Relaxed point defects in Fe2MgO3 (P-1)

Each is one defect in a periodic cell, named by the atoms that it adds and removes. Nearby atoms may have rearranged, and its site needn't be the most stable one. Unless it was free, the lattice is the bulk crystal's, which may come from another functional.

One Fe vacancy (Fe31Mg16O48, net moment 2 μB), relaxed in r2SCAN+U:
95
Lattice="6.032 6.0254 -0.0028 -6.071 6.0644 0.0114 9.0327 9.0474 13.0759" pbc="T T T"
Fe -0.014 0.067 0.007
Fe 2.973 3.015 0.003
O 1.522 4.692 0.002
Fe 3.006 6.035 0.001
Fe -3.045 6.055 0.008
O 4.49 7.378 0
O -1.47 7.513 0.006
Fe -0.029 9.067 0.006
O -1.429 10.59 0.013
O 1.411 10.621 0.007
O -4.549 7.408 0.079
O 2.992 2.999 2.045
O 2.948 8.999 2.045
Fe 1.459 1.559 2.144
Fe -1.491 4.494 2.134
Mg 1.467 4.478 2.138
O 6.029 6.036 2.062
O 0.023 6.081 2.073
Mg 4.551 7.575 2.137
Fe 4.505 4.529 2.169
Mg -1.558 7.561 2.151
Fe 1.495 7.561 2.186
Mg 1.479 10.582 2.151
O 3.053 5.981 2.265
O -0.091 9.121 2.273
O 3.068 11.991 2.26
O 5.95 9.111 2.355
O 1.563 4.464 4.291
Fe -0.027 6.023 4.328
O -1.61 7.62 4.278
O 4.434 7.595 4.291
Fe -3.06 9.067 4.348
O 1.54 10.5 4.277
Fe -0.049 12.071 4.314
O 1.404 13.517 4.272
Mg 2.986 6.039 4.357
O 1.412 7.476 4.351
Mg -0.026 9.05 4.364
Fe 2.991 9.041 4.358
Mg 6.013 9.046 4.387
Mg 2.984 12.07 4.35
O -1.49 10.641 4.465
O 4.554 10.629 4.47
O 3.06 6.1 6.548
Fe 4.507 7.546 6.54
O 5.953 8.992 6.533
O 8.925 9.056 6.52
Fe -1.552 10.585 6.542
Fe 1.471 10.578 6.546
Fe 4.494 10.571 6.549
Fe 7.523 10.559 6.539
O 0.077 12.081 6.54
O 3.041 12.146 6.541
Fe 1.466 13.601 6.533
Fe 4.487 13.591 6.544
O 5.933 15.036 6.548
O 2.865 9.076 6.551
O 6.121 12.061 6.557
Fe 7.508 13.581 6.555
O 4.432 10.516 8.626
O 4.421 16.553 8.619
Fe 6.022 6.052 8.722
O 7.602 7.616 8.729
Mg 6.027 9.054 8.723
Mg 2.969 12.107 8.728
Fe 6.002 12.09 8.744
Mg 9.032 12.072 8.69
Mg 5.99 15.112 8.739
Fe 9.04 9.069 8.752
O 7.45 10.628 8.79
O 4.552 13.536 8.813
O 10.612 13.523 8.786
O 7.571 13.666 8.817
Fe 9.023 15.111 8.774
O 7.435 16.682 8.811
O 9.095 12.006 10.722
O 5.96 9.111 10.815
O 3.033 12.035 10.819
O 5.906 15.192 10.829
Mg 7.546 10.614 10.942
Fe 10.504 10.598 10.946
Fe 7.554 13.534 10.936
Mg 10.494 13.542 10.941
Mg 4.501 13.596 10.941
Fe 13.55 13.557 10.891
Mg 7.495 16.6 10.938
Fe 10.54 16.589 10.908
O 8.99 9.011 11.008
O 6.021 12.093 11.035
O 12.097 12.119 11.033
O 9.017 15.082 11.015
O 7.491 13.749 13.013
Fe 6.04 12.077 13.077
Fe 9.027 15.025 13.073
O 10.403 16.592 13.076
